Relaxed structures: amorphous SiO2/HfO2 with an oxide layer of 75% Mg and 25% Sm

Each slab has the added oxide between SiO2 below and HfO2 above. Learned potentials melted, quenched and relaxed it. DFT then relaxed only its middle, for up to 12 steps.

A slab (Hf24Mg6O105Si24Sm2), relaxed in r2SCAN:
161
Lattice="10.5 0 0 0 10.5 0 0 0 28" pbc="T T F"
O 0.8 4.905 5.109
O 2.121 7.28 5.093
O 3.674 9.359 5.398
O 4.831 1.484 5.503
O 0.813 2.128 5.455
O 10.127 7.461 5.464
O 3.021 3.514 5.57
Si 0.868 6.426 5.677
O 6.137 9.443 5.734
Si 1.425 3.586 5.858
O 0.05 10.174 5.867
Si 4.831 10.38 5.977
Si 3.241 7.932 6.065
O 5.405 4.219 6.243
O 4.287 6.705 6.25
Si 4.372 2.923 6.258
Si 9.913 8.779 6.418
O 6.742 6.724 6.486
Si 0.687 0.964 6.604
O 8.355 8.876 6.648
Si 6.857 8.357 6.73
Si 5.452 5.758 6.856
O 2.126 0.716 7.347
O 1.055 6.288 7.295
O 1.073 3.748 7.433
O 2.691 8.242 7.582
O 4.603 10.493 7.569
O 10.264 1.556 7.828
O 4.023 2.496 7.801
O 0.096 8.623 7.88
Si 3.498 0.993 8.199
Si 1.317 7.613 8.185
O 6.269 8.581 8.216
O 5.309 5.519 8.463
Si 0.381 2.865 8.587
O 9.642 3.761 9.046
O 7.774 1.956 9.556
Mg 9.272 0.547 9.738
O 3.244 0.793 9.771
O 1.287 2.412 9.784
Si 5.773 4.607 9.775
O 1.489 7.69 9.784
Si 6.453 9.09 9.761
O 5.918 0.139 9.925
O 5.431 2.991 9.872
O 7.402 4.615 9.914
O 8.098 9.261 10.041
O 0.746 10.4 10.048
Si 8.478 3.421 10.108
Si 6.306 1.675 10.377
Si 1.842 1.071 10.574
O 5.861 7.989 10.791
Si 1.142 8.909 10.843
O 5.139 5.434 10.987
O 10.205 8.472 11.44
O 9.073 2.998 11.499
Si 8.793 9.232 11.599
O 9.044 0.319 11.763
O 2.26 9.435 11.81
O 6.527 1.758 11.939
Si 5.458 6.771 11.864
O 1.825 1.585 12.072
O 4.11 7.117 12.649
O 7.884 8.492 12.632
O 10.069 6.102 12.998
O 6.535 6.316 13.014
Hf 8.217 1.745 13.142
Mg 0.735 2.918 13.095
O 1.738 4.536 13.541
Sm 2.573 0.186 13.834
Hf 8.447 6.91 13.751
O 9.471 2.997 13.915
Si 0.91 5.86 13.903
O 1.885 7.148 14.003
Si 3.483 7.506 14.107
O 3.748 9.003 14.485
O 8.53 0.236 14.558
O 6.882 2.306 14.621
O 4.657 3.887 14.626
O 1.46 2.129 14.797
Mg 5.793 5.469 14.836
O 0.624 10.215 14.917
O 4.295 1.321 15.047
O 9.271 8.189 14.997
Si 5.36 2.531 15.102
Mg 2.685 3.719 15.18
O 7.793 5.7 15.288
O 4.191 6.581 15.281
Si 9.625 9.736 15.255
O 0.251 5.579 15.387
Mg 9.302 4.069 15.459
Hf 0.859 1.316 16.523
O 9.603 2.388 16.66
Sm 7.669 1.053 16.801
O 5.635 2.596 16.755
O 9.554 10.157 16.845
O 2.614 2.494 16.885
O 2.427 4.976 16.96
O 5.784 5.292 17.05
O 5.718 10.42 17.022
O 2.44 10.451 16.997
Hf 4.117 1.119 17.318
O 9.331 4.801 17.274
Hf 0.525 6.131 17.337
Hf 3.951 6.335 17.348
Hf 7.779 6.238 17.369
O 6.819 7.901 17.441
O 1.977 7.49 17.515
O 9.508 7.315 17.881
O 7.622 2.615 18.524
Hf 5.894 3.771 18.541
O 4.252 7.907 18.485
O 0.768 2.353 18.572
Hf 9.516 3.355 18.619
Hf 2.444 3.612 18.589
Hf 2.412 9.157 18.568
Hf 5.909 9.191 18.571
Mg 9.415 9.186 18.649
O 4.225 2.529 18.844
O 0.711 4.961 19.019
O 4.087 5.074 19.011
O 7.655 10.185 18.998
O 4.091 10.37 19.047
O 7.466 5.182 19.066
O 0.691 9.976 19.082
O 2.396 3.82 20.694
O 5.893 3.822 20.696
O 9.395 3.816 20.698
O 2.395 9.068 20.71
O 5.894 9.069 20.711
O 9.394 9.066 20.709
O 2.396 1.094 20.898
O 5.898 1.095 20.9
O 9.396 1.089 20.903
O 2.395 6.346 20.895
O 5.901 6.346 20.9
O 9.398 6.344 20.896
Hf 0.646 5.232 21.18
Hf 4.146 5.234 21.18
Hf 7.648 5.232 21.184
Hf 0.647 10.48 21.194
Hf 4.146 10.482 21.194
Hf 7.645 10.48 21.196
Hf 2.397 2.571 22.28
Hf 5.897 2.57 22.281
Hf 9.397 2.566 22.282
Hf 2.397 7.813 22.29
Hf 5.898 7.815 22.291
Hf 9.398 7.812 22.29
O 0.647 1.422 22.712
O 4.147 1.423 22.711
O 7.647 1.421 22.716
O 0.649 3.861 22.651
O 4.143 3.862 22.651
O 7.642 3.859 22.653
O 0.646 6.666 22.711
O 4.146 6.667 22.71
O 7.652 6.666 22.714
O 0.647 9.107 22.666
O 4.145 9.108 22.666
O 7.642 9.106 22.667

A slab (Hf24Mg6O105Si24Sm2), relaxed in r2SCAN:
161
Lattice="10.5 0 0 0 10.5 0 0 0 28" pbc="T T F"
O 8.537 1.519 5.047
O 7.318 6.586 5.149
O 7.627 9.33 5.083
O 8.149 4.062 5.322
O 9.685 7.836 5.279
O 0.241 3.421 5.39
O 1.026 5.926 5.553
Si 9.214 2.897 5.706
O 5.529 4.662 5.694
Si 8.112 7.9 5.713
Si 7.677 0.293 5.778
O 2.837 4.144 5.941
Si 7.079 5.138 5.883
Si 0.442 7.311 6.132
O 6.146 0.677 6.211
Si 1.261 4.443 6.191
O 1.574 8.473 6.398
Si 4.309 4.074 6.619
O 4.557 2.524 6.932
O 8.451 0.153 7.195
O 9.367 2.627 7.304
O 7.882 7.853 7.334
Si 5.653 1.527 7.53
O 7.405 5.312 7.475
O 10.353 6.924 7.582
O 3.285 7.091 7.695
O 0.984 4.418 7.81
Si 2.449 8.462 7.781
Si 8.473 1.536 8.064
O 7.002 2.208 8.134
O 4.376 4.827 8.054
O 3.362 9.729 8.129
Si 7.291 6.694 8.323
O 5.745 7.101 8.472
Si 4.351 6.326 8.63
O 5.121 0.758 8.832
Si 0.096 7.476 9.088
O 1.491 8.335 9.111
O 2.737 1.746 9.243
Si 3.625 0.354 9.287
Si 0.455 4.477 9.349
O 9.058 0.946 9.516
O 9.622 8.67 9.602
O 8.054 6.46 9.718
O 9.743 3.622 9.829
O 0.407 6.077 9.874
O 3.817 6.38 10.16
O 1.8 4.059 10.261
Si 8.908 9.975 10.282
O 7.316 9.722 10.362
Si 2.235 2.483 10.615
O 3.342 10.214 10.706
O 1.03 1.657 11.287
Mg 9.587 2.348 11.289
O 6.098 5.828 11.316
Si 7.71 6.206 11.328
O 5.312 8.324 11.295
Mg 2.164 5.817 11.446
Si 4.817 6.798 11.431
O 3.497 2.767 11.621
Si 6.745 8.94 11.664
Sm 1.47 9.697 11.663
O 9.597 10.153 11.741
O 7.817 7.727 11.968
O 1.154 7.391 12.149
O 8.456 5.167 12.217
O 3.794 6.591 12.6
O 8.332 2.425 12.815
O 6.843 9.806 12.991
Si 3.468 3.453 13.095
O 2.215 4.553 13.197
Mg 7.195 4.284 13.542
O 4.858 4.026 13.607
Mg 8.843 9.599 13.562
O 2.284 10.17 13.665
Hf 0.698 6.864 13.979
O 2.757 2.301 14.099
O 4.803 0.664 14.216
Si 3.217 0.754 14.411
Si 8.738 2.155 14.362
O 10.378 2.106 14.479
O 6.581 6.009 14.476
O 10.291 8.525 14.549
O 10.456 5.154 14.707
O 8.132 0.663 14.839
Sm 4.13 6.028 14.769
Hf 1.086 3.605 15.045
Hf 6.292 10.155 14.98
O 2.224 7.354 15.054
O 7.88 8.511 15.095
O 8.106 3.409 15.203
O 5.434 8.216 15.208
Si 6.776 7.297 15.38
Mg 1.682 9.269 15.403
O 2.851 4.372 15.887
O 2.879 0.412 15.961
Mg 8.947 4.584 16.625
Hf 9.312 8.254 16.646
O 0.226 3.469 16.915
O 7.379 6.903 16.858
O 0.474 9.372 16.938
O 5.763 10.386 16.975
O 4.851 5.904 17.09
O 10.059 6.458 17.158
O 5.177 2.711 17.298
Hf 3.814 4.224 17.619
Hf 4.015 0.88 17.655
O 2.719 2.416 18.115
O 8.376 9.167 18.063
O 7.556 4.533 18.176
Hf 6.24 6.236 18.498
O 2.861 10.006 18.5
O 2.204 4.951 18.617
O 7.712 1.299 18.745
Hf 0.926 3.005 18.721
Hf 6.595 2.868 18.778
Hf 0.699 6.199 18.798
Hf 0.984 9.908 18.8
Hf 6.757 10.012 18.782
O 5.747 8.111 19.142
O 0.178 1.195 19.21
O 5.18 1.041 19.326
O 5.155 4.583 19.291
O 0.23 8.1 19.332
O 10.228 4.604 19.352
O 1.204 2.869 20.946
O 6.451 2.874 20.925
O 1.202 6.374 20.949
O 6.449 6.378 20.928
O 1.203 9.876 20.947
O 6.449 9.885 20.924
O 3.922 2.876 21.129
O 9.176 2.871 21.133
O 3.92 6.378 21.125
O 9.177 6.375 21.136
O 3.92 9.877 21.127
O 9.176 9.874 21.131
Hf 5.039 1.127 21.408
Hf 10.294 1.123 21.428
Hf 5.038 4.627 21.409
Hf 10.291 4.622 21.43
Hf 5.037 8.129 21.406
Hf 10.292 8.125 21.43
Hf 2.458 2.873 22.528
Hf 7.699 2.872 22.514
Hf 2.459 6.375 22.528
Hf 7.699 6.375 22.515
Hf 2.458 9.875 22.529
Hf 7.7 9.876 22.512
O 1.163 1.127 22.905
O 3.607 1.124 22.945
O 6.407 1.131 22.884
O 8.849 1.122 22.947
O 1.161 4.624 22.905
O 3.606 4.627 22.943
O 6.406 4.629 22.882
O 8.845 4.622 22.946
O 1.163 8.126 22.905
O 3.607 8.125 22.944
O 6.407 8.134 22.878
O 8.847 8.126 22.948

A slab (Hf24Mg6O105Si24Sm2), relaxed in r2SCAN:
161
Lattice="10.5 0 0 0 10.5 0 0 0 28" pbc="T T F"
O 0.289 7.352 5.115
O 8.168 8.371 5.113
O 5.524 9.154 5.245
O 7.539 0.433 5.273
O 8.546 5.795 5.323
O 2.95 8.216 5.32
O 7.878 3.098 5.649
Si 9.219 7.242 5.648
Si 7.068 9.426 5.715
O 3.415 0.221 5.975
O 9.895 1.526 6.042
O 10.325 4.081 6.02
Si 1.636 7.568 6.041
Si 4.06 9.236 5.974
Si 8.732 4.411 6.141
Si 8.265 1.59 6.15
O 1.94 2.366 6.168
Si 0.412 2.685 6.585
O 2.099 6.208 6.814
Si 2.875 1.327 7.019
O 1.203 8.597 7.231
O 9.375 7.399 7.265
O 7.112 9.356 7.347
O 4.313 8.902 7.525
O 7.849 1.303 7.729
O 4.19 2.051 7.665
O 8.316 4.594 7.685
Si 10.303 8.498 8.028
O 9.588 9.929 7.979
O 1.874 0.763 8.209
O 0.317 2.795 8.214
O 5.764 4.244 8.214
O 3.12 4.274 8.239
Si 2.657 5.803 8.289
Si 8.041 10.284 8.314
Si 4.426 3.384 8.568
O 3.954 6.67 8.744
Si 7.194 4.732 8.787
Si 4.219 8.294 9.021
Si 0.945 1.658 9.187
O 7.242 6.312 9.179
O 1.551 6.001 9.467
O 10.486 8.051 9.59
O 3.338 9.361 9.746
O 7.58 10.213 9.828
O 5.532 8.088 10.012
O 10.464 0.767 10.127
O 7.538 3.824 10.088
O 4.39 3.016 10.162
O 1.77 2.486 10.325
Si 6.632 7.039 10.486
Si 0.979 7.131 10.514
Si 3.174 2.559 11.162
O 7.665 8.053 11.319
O 1.986 7.983 11.419
Si 7.513 9.749 11.377
O 6.393 5.746 11.484
Mg 2.843 9.789 11.474
Si 7.332 4.356 11.607
Si 10.173 0.66 11.732
O 0.31 6.257 11.746
O 3.616 1.18 11.868
O 8.977 10.112 12.034
O 2.75 3.707 12.223
O 8.745 4.868 12.2
O 6.362 10.423 12.211
Sm 0.448 4.047 12.335
O 10.01 2.081 12.41
O 0.978 10.388 12.435
Mg 5.49 1.613 12.625
O 6.678 3.285 12.591
Mg 1.879 6.967 13.097
O 3.831 6.48 13.168
Sm 8.694 6.869 13.242
Mg 3.649 4.495 13.73
O 6.558 7.303 13.704
O 2.649 9.063 13.792
Si 1.011 9.543 13.847
O 0.21 8.159 13.881
O 4.739 2.781 14.145
Si 5.111 6.82 14.099
O 1.481 5.085 14.372
Mg 6.455 3.875 14.513
O 8.153 5.234 14.852
O 5.111 5.355 14.916
O 0.948 0.036 15.105
Si 3.572 9.112 15.133
O 4.602 7.905 15.244
O 4.42 10.497 15.244
Mg 3.543 1.903 15.257
O 3.122 3.687 16.386
Hf 1.304 5.036 16.371
O 2.665 9.001 16.491
O 6.54 3.93 16.61
O 10.049 3.966 16.561
Hf 8.366 5.247 16.746
O 10.197 6.47 16.735
O 6.597 1.354 16.753
O 10.037 1.386 16.868
O 2.956 6.261 16.857
O 6.526 6.426 16.935
O 3.038 1.103 17.023
Hf 4.791 5.216 16.965
Hf 8.354 0.308 17.11
Hf 5.051 0.047 17.242
Hf 1.156 10.487 17.153
O 9.719 9.348 17.269
O 6.883 9.393 17.34
Hf 3.004 2.693 18.313
Hf 6.562 2.78 18.297
Hf 10.13 2.837 18.293
O 1.38 3.884 18.29
Hf 2.94 7.742 18.277
Hf 10.204 7.69 18.339
Hf 6.405 7.734 18.368
O 4.636 8.971 18.371
O 4.763 3.817 18.47
O 8.316 3.857 18.462
O 1.348 9.042 18.556
O 8.324 6.871 18.746
O 8.248 1.242 18.816
O 4.905 1.312 18.799
O 1.246 1.361 18.801
O 4.733 6.501 18.769
O 1.312 6.55 18.872
O 3.047 2.501 20.471
O 6.543 2.498 20.469
O 10.046 2.496 20.469
O 3.039 7.749 20.465
O 6.546 7.747 20.467
O 10.048 7.746 20.467
O 3.044 5.223 20.66
O 6.546 5.221 20.661
O 10.046 5.218 20.656
O 3.046 10.475 20.661
O 6.545 10.471 20.659
O 10.046 10.471 20.658
Hf 1.294 6.341 20.949
Hf 4.795 6.339 20.948
Hf 8.297 6.338 20.949
Hf 1.296 1.091 20.952
Hf 4.796 1.092 20.953
Hf 8.296 1.089 20.951
Hf 3.044 9.003 22.049
Hf 6.545 9.004 22.049
Hf 10.046 9.003 22.05
Hf 3.045 3.755 22.053
Hf 6.545 3.753 22.052
Hf 10.046 3.754 22.051
O 1.296 2.463 22.424
O 4.796 2.464 22.426
O 8.295 2.462 22.421
O 1.295 7.712 22.423
O 4.791 7.714 22.416
O 8.297 7.712 22.419
O 1.293 4.905 22.478
O 4.795 4.905 22.478
O 8.297 4.904 22.479
O 1.294 10.154 22.479
O 4.796 10.154 22.478
O 8.294 10.153 22.478

A slab (Hf24Mg6O105Si24Sm2), relaxed in r2SCAN:
161
Lattice="10.5 0 0 0 10.5 0 0 0 28" pbc="T T F"
O 8.62 4.161 5.012
O 5.714 4.137 5.204
O 0.747 5.16 5.169
O 2.702 7.331 5.297
O 5.277 7.773 5.483
O 3.892 2.138 5.631
O 7.341 6.293 5.621
Si 7.195 4.681 5.682
Si 10.064 4.243 5.831
O 3.81 9.864 5.809
O 3.202 4.806 5.92
Si 2.022 5.938 5.886
Si 4.367 3.67 6.054
Si 3.845 8.242 6.051
O 0.061 2.708 6.18
Si 6.628 7.547 6.337
O 7.486 8.92 6.269
O 9.301 0.423 6.45
Si 3.911 0.792 6.589
Si 8.727 9.537 7.101
O 7.202 4.192 7.22
O 9.757 8.275 7.183
Si 9.943 1.676 7.304
O 9.688 4.899 7.282
O 1.394 6.51 7.269
O 2.667 0.768 7.6
O 5.21 1.019 7.585
O 4.679 3.568 7.644
O 3.847 7.892 7.655
O 6.277 7.185 7.904
Si 0.535 7.675 7.989
Si 8.517 4.153 8.139
O 1.433 8.998 8.233
O 8.979 2.593 8.256
O 0.371 0.977 8.436
Si 1.675 0.043 8.637
Si 5.148 2.332 8.572
O 8.257 10.079 8.551
Si 4.896 7.31 8.762
O 4.718 5.785 9.14
O 0.088 7.093 9.37
O 6.099 3.297 9.514
O 8.4 4.79 9.629
O 4.343 1.598 9.816
Si 5.148 4.566 10.076
O 4.779 8.19 10.107
O 2.176 0.225 10.168
Si 8.269 9.823 10.16
O 3.781 4.072 10.617
O 7.961 8.3 10.624
O 7.239 0.462 10.772
Mg 9.509 6.906 10.798
Si 3.476 0.841 10.916
O 9.715 10.251 10.864
Si 7.811 4.506 11.131
O 6.263 5.135 11.178
Si 4.026 8.51 11.546
O 8.067 2.976 11.616
O 2.426 8.217 11.626
O 4.218 10.121 11.689
Mg 6.757 7.302 11.851
Si 7.448 1.487 12.009
O 8.493 5.637 12.04
O 2.98 1.859 12.132
Mg 3.064 3.91 12.238
Si 10.033 0.101 12.416
O 0.174 6.88 12.409
O 4.895 7.615 12.581
O 0.496 1.329 12.825
O 6.08 1.802 12.786
Si 1.266 8.005 12.777
O 8.597 0.764 12.996
O 0.314 9.34 13.071
Si 1.884 1.912 13.407
O 1.542 3.523 13.418
O 7.662 7.825 13.482
O 4.164 4.524 13.741
Mg 9.197 6.563 13.708
O 2.022 7.462 14.075
Hf 5.485 3.028 14.218
Mg 4.652 6.514 14.196
O 7.109 3.971 14.411
O 2.556 1.393 14.729
Sm 1.761 5.362 14.738
Sm 9.083 3.273 15.022
Si 7.35 8.001 15.049
O 10.011 5.308 15.107
O 6.25 6.793 15.441
O 6.724 9.408 15.517
O 3.521 6.266 15.737
O 8.77 7.451 15.703
O 5.551 1.86 15.781
Mg 2.931 0.888 16.558
O 0.382 2.701 16.648
Hf 6.515 0.464 16.821
O 8.286 1.99 16.751
O 8.169 4.583 16.936
O 4.824 4.478 17.136
O 1.31 5.302 17.137
Hf 9.674 6.086 17.088
O 4.586 10.271 17.116
O 1.195 10.419 17.099
Hf 6.43 5.781 17.217
O 8.476 10.082 17.183
Hf 9.979 0.954 17.447
Hf 3.297 6.017 17.59
O 2.916 2.356 18
O 7.878 6.904 18.082
O 5.103 7.033 18.087
O 10.296 7.738 18.1
O 2.738 7.818 18.165
Hf 1.113 3.559 18.381
O 6.356 2.039 18.494
Hf 4.659 3.159 18.619
Hf 8.105 3.278 18.559
Hf 8.418 8.73 18.614
Hf 4.552 8.942 18.572
Hf 1.269 9.077 18.578
O 9.898 4.801 18.9
O 6.507 9.653 18.899
O 9.926 2.241 18.956
O 2.973 4.644 19.11
O 6.522 4.612 19.069
O 9.998 10.078 19.145
O 2.97 10.089 19.19
O 1.211 3.544 20.714
O 4.71 3.55 20.712
O 8.218 3.544 20.714
O 1.215 8.793 20.722
O 4.714 8.798 20.72
O 8.223 8.793 20.723
O 1.21 0.821 20.917
O 4.712 0.823 20.912
O 8.215 0.82 20.916
O 1.213 6.072 20.915
O 4.714 6.076 20.907
O 8.215 6.073 20.912
Hf 2.964 4.962 21.196
Hf 6.463 4.963 21.195
Hf 9.964 4.959 21.2
Hf 2.961 10.21 21.204
Hf 6.462 10.211 21.204
Hf 9.964 10.208 21.208
Hf 1.211 2.299 22.302
Hf 4.711 2.299 22.296
Hf 8.213 2.297 22.3
Hf 1.214 7.545 22.306
Hf 4.716 7.546 22.302
Hf 8.217 7.543 22.305
O 2.962 1.153 22.727
O 6.46 1.153 22.724
O 9.961 1.151 22.73
O 2.961 3.594 22.671
O 6.46 3.593 22.666
O 9.962 3.593 22.676
O 2.967 6.399 22.724
O 6.464 6.4 22.723
O 9.963 6.398 22.728
O 2.963 8.842 22.678
O 6.465 8.842 22.676
O 9.967 8.84 22.685

A slab (Hf24Mg6O105Si24Sm2), relaxed in r2SCAN:
161
Lattice="10.5 0 0 0 10.5 0 0 0 28" pbc="T T F"
O 6.755 5.609 5.202
O 3.919 6.022 5.192
O 9.316 6.219 5.21
O 10.026 8.776 5.208
O 8.464 3.611 5.377
O 1.366 6.71 5.375
O 8.96 0.891 5.591
Si 8.218 5.173 5.776
Si 10.4 7.28 5.776
O 2.693 2.35 5.889
O 5.055 3.831 5.943
Si 5.292 5.45 5.876
O 0.951 0.298 6.056
Si 9.948 10.167 6.059
Si 2.692 6.386 6.226
Si 8.991 2.382 6.295
O 4.995 1.237 6.583
Si 4.161 2.634 6.561
O 0.071 2.704 6.568
Si 1.38 1.749 6.654
O 3.12 7.67 7.12
O 5.401 6.365 7.242
O 5.299 9.043 7.195
O 2.547 5.173 7.32
O 8.339 5.241 7.394
O 10.437 7.407 7.407
O 8.08 2.36 7.649
O 9.418 9.768 7.557
Si 5.199 0.071 7.71
Si 4.609 7.704 7.778
O 3.86 3.095 8.083
O 1.715 1.569 8.218
O 6.625 0.3 8.417
Si 9.597 8.398 8.407
Si 3.162 4.442 8.647
O 3.906 0.121 8.688
O 8.208 7.57 8.676
Si 8.342 5.941 8.835
Si 7.431 1.575 8.94
O 9.859 5.593 9.257
Si 2.752 0.998 9.392
O 4.805 7.806 9.36
O 4.148 5.333 9.502
O 1.776 4.314 9.58
O 0.083 8.317 9.729
O 8.626 1.168 9.95
O 6.415 2.476 9.928
O 7.257 5.473 9.94
O 3.636 1.987 10.349
Si 0.359 4.804 10.259
O 1.901 0.049 10.376
Si 4.146 6.712 10.357
O 2.655 7.32 10.533
Si 1.082 7.62 10.846
Mg 8.005 3.667 10.931
O 9.967 3.721 10.964
Si 5.073 2.282 11.073
O 0.65 6.093 11.359
Si 6.838 6.129 11.479
O 5.224 6.441 11.523
Si 8.826 0.939 11.563
O 4.978 3.789 11.652
O 10.345 0.59 11.862
O 7.499 7.524 11.868
Si 1.254 10.31 11.853
O 1.051 8.693 12.052
O 5.5 1.218 12.199
O 7.874 10.317 12.19
O 8.309 2.283 12.332
O 7.477 4.939 12.331
O 2.074 0.406 13.068
Si 4.167 4.032 13.099
O 3.111 5.234 13.146
Hf 6.824 8.923 13.146
Mg 1.184 5.368 13.346
O 3.527 2.591 13.356
Mg 6.977 1.537 13.534
O 4.913 8.756 13.464
O 0.51 3.612 13.76
Mg 1.723 2.214 13.852
Sm 8.912 4.048 13.908
Sm 4.048 0.437 14.216
O 5.443 4.135 14.154
O 10.054 6.1 14.443
O 6.507 0.001 14.585
O 7.781 8.325 14.837
Mg 4.198 7.832 15.047
O 7.719 2.529 15.161
O 7.415 5.482 15.286
Si 5.836 5.026 15.447
O 2.799 9.237 15.397
O 2.641 1.825 15.629
O 4.787 6.159 15.714
Hf 8.83 6.849 15.738
Hf 6.954 9.6 16.378
O 5.324 8.53 16.632
O 5.64 0.848 16.811
O 5.855 3.991 16.777
O 0.298 7.688 16.77
O 0.507 4.195 16.868
Hf 7.099 2.283 16.989
Hf 1.78 9.254 17.012
O 0.777 0.705 17.087
Hf 1.915 2.68 17.177
O 8.215 0.478 17.298
Mg 1.642 5.947 17.262
O 8.229 8.303 17.377
O 2.981 4.53 17.454
O 2.786 7.474 17.628
O 8.845 5.874 17.657
O 8.63 2.765 18.2
O 3.222 9.829 18.296
Hf 9.846 0.894 18.422
Hf 4.616 4.177 18.436
Hf 9.839 4.332 18.442
Hf 4.568 7.901 18.371
Hf 4.606 0.723 18.534
O 3.382 2.32 18.496
Hf 9.716 7.661 18.501
O 5.889 2.506 18.94
O 5.359 6.055 18.895
O 0.175 9.476 18.908
O 0.558 2.54 18.965
O 0.529 6.042 19.006
O 5.785 9.537 19.015
O 4.541 0.779 20.611
O 9.791 0.784 20.608
O 4.545 4.279 20.611
O 9.794 4.285 20.61
O 4.546 7.785 20.614
O 9.798 7.777 20.611
O 1.816 0.778 20.804
O 7.065 0.78 20.808
O 1.819 4.279 20.806
O 7.069 4.28 20.805
O 1.824 7.779 20.805
O 7.072 7.778 20.807
Hf 0.702 2.53 21.092
Hf 5.951 2.53 21.095
Hf 0.704 6.03 21.095
Hf 5.955 6.029 21.095
Hf 0.704 9.527 21.091
Hf 5.952 9.528 21.096
Hf 3.287 0.778 22.193
Hf 8.536 0.78 22.193
Hf 3.287 4.277 22.195
Hf 8.539 4.28 22.194
Hf 3.29 7.778 22.196
Hf 8.541 7.778 22.195
O 2.138 2.527 22.621
O 4.578 2.529 22.563
O 7.388 2.531 22.622
O 9.829 2.532 22.561
O 2.14 6.029 22.625
O 4.582 6.027 22.564
O 7.392 6.029 22.624
O 9.832 6.029 22.567
O 2.139 9.527 22.62
O 4.582 9.53 22.569
O 7.39 9.528 22.621
O 9.831 9.531 22.559

A slab (Hf24Mg6O105Si24Sm2), relaxed in r2SCAN:
161
Lattice="10.5 0 0 0 10.5 0 0 0 29" pbc="T T F"
O 10.116 6.56 5.542
O 10.09 9.16 5.473
O 9.346 1.275 5.557
O 9.196 4.045 5.688
O 2.081 8.043 5.782
Si 0.441 7.893 6.054
O 7.469 5.895 6.223
Si 9.2 10.285 6.248
Si 9.087 5.543 6.333
O 7.614 9.796 6.345
O 4.703 9.292 6.372
O 5.853 1.203 6.539
Si 9.341 2.633 6.477
O 4.55 5.86 6.529
Si 3.198 8.731 6.854
Si 6.062 10.117 6.884
O 5.995 3.833 7
Si 6.083 5.442 6.996
O 0.166 2.857 7.38
O 2.293 9.936 7.448
Si 6.465 2.39 7.482
O 8.076 2.392 7.457
Si 3.392 6.002 7.73
O 0.282 7.858 7.695
O 10.027 10.475 7.654
O 1.754 5.787 7.797
O 9.614 5.577 7.91
O 3.493 7.612 8.007
Si 1.002 10.329 8.348
O 6.267 6.156 8.439
Si 0.398 6.431 8.506
O 6.15 9.936 8.5
O 3.85 4.76 8.7
O 1.461 1.271 8.929
Si 0.568 2.601 8.922
O 6.029 2.026 9
O 1.474 3.776 9.507
Si 6.317 0.591 9.666
O 0.949 9.404 9.737
O 9.748 2.394 9.8
Si 2.969 4.186 9.956
Si 6.436 6.34 10.034
O 0.358 6.397 10.069
O 7.769 0.708 10.337
O 7.867 7.074 10.361
O 3.671 2.882 10.569
O 5.271 7.317 10.653
O 5.145 0.59 10.778
O 6.286 4.937 10.845
Si 8.808 1.819 10.983
O 2.739 5.425 10.975
Si 0.734 8.915 11.252
Si 1.283 6.046 11.398
Si 4.481 1.879 11.524
O 8.108 3.22 11.532
O 9.627 8.802 11.582
O 1.544 7.616 11.806
Si 8.303 7.829 11.753
Si 6.723 3.91 12.04
Si 5.318 8.071 12.087
O 9.544 1.161 12.179
O 6.895 8.624 12.22
O 4.098 9.156 12.196
O 5.593 2.772 12.286
O 1.449 10.009 12.321
O 0.524 5.133 12.403
O 3.497 1.187 12.615
O 8.629 6.774 12.909
Si 3.018 10.165 12.875
Mg 9.266 4.802 13.004
O 7.151 4.639 13.406
O 5.074 7.167 13.416
Mg 10.398 0.278 13.514
O 1.009 1.628 14.35
O 3.022 9.828 14.469
Sm 7.005 6.592 14.586
O 9.926 4.036 14.768
Mg 4.214 8.272 14.805
Si 0.545 2.892 15.202
O 7.475 1.09 15.268
O 10.229 9.885 15.37
O 5.927 8.857 15.647
Mg 1.766 0.33 15.728
O 9.041 6.778 15.727
O 1.771 3.813 15.767
Sm 5.452 0.594 16.118
Mg 2.667 5.571 16.215
O 3.521 7.38 16.335
O 1.029 6.65 16.395
Hf 8.777 0.624 16.546
O 3.151 1.465 16.5
O 10.237 2.164 16.495
Hf 10.025 5.173 16.535
Hf 10.191 8.177 16.581
O 6.451 6.276 16.768
O 8.632 9.163 17.356
Hf 6.104 7.957 17.536
O 3.756 4.649 17.584
O 1.232 9.432 17.614
O 8.554 4.397 17.654
O 6.949 0.415 17.799
Hf 2.709 2.883 17.803
O 4.431 9.655 17.772
O 0.847 4.279 17.977
Hf 2.946 8.233 18.015
O 9.918 6.572 18.418
Mg 9.967 2.864 18.52
O 9.371 0.92 18.686
O 4.278 2.058 18.85
O 4.695 7.286 18.811
O 1.318 1.861 18.91
O 7.477 7.628 19.026
Hf 8.006 5.613 19.195
O 2.318 6.837 19.25
Hf 7.997 9.832 19.256
Hf 0.777 0.06 19.387
Hf 4.3 5.411 19.369
Hf 4.476 0.269 19.489
Hf 0.853 5.54 19.506
O 6.186 4.765 19.748
O 2.698 9.743 19.838
O 2.627 4.317 19.966
O 9.591 4.387 19.997
O 9.798 9.308 20.013
O 6.116 9.727 20.002
O 0.899 0.312 21.592
O 4.411 0.307 21.597
O 7.911 0.312 21.594
O 0.894 5.56 21.59
O 4.41 5.557 21.591
O 7.899 5.562 21.592
O 0.9 3.036 21.783
O 4.403 3.031 21.781
O 7.9 3.035 21.785
O 0.905 8.287 21.779
O 4.408 8.284 21.784
O 7.906 8.285 21.79
Hf 2.651 4.15 22.07
Hf 6.152 4.154 22.075
Hf 9.649 4.155 22.073
Hf 2.656 9.403 22.076
Hf 6.159 9.402 22.078
Hf 9.656 9.407 22.076
Hf 0.9 1.57 23.174
Hf 4.404 1.569 23.176
Hf 7.903 1.569 23.176
Hf 0.902 6.82 23.169
Hf 4.405 6.816 23.173
Hf 7.905 6.817 23.177
O 2.653 0.278 23.543
O 6.159 0.279 23.547
O 9.656 0.278 23.55
O 2.652 5.527 23.535
O 6.154 5.527 23.549
O 9.649 5.528 23.545
O 2.652 2.719 23.601
O 6.149 2.72 23.605
O 9.651 2.721 23.603
O 2.653 7.967 23.601
O 6.153 7.969 23.606
O 9.659 7.97 23.603
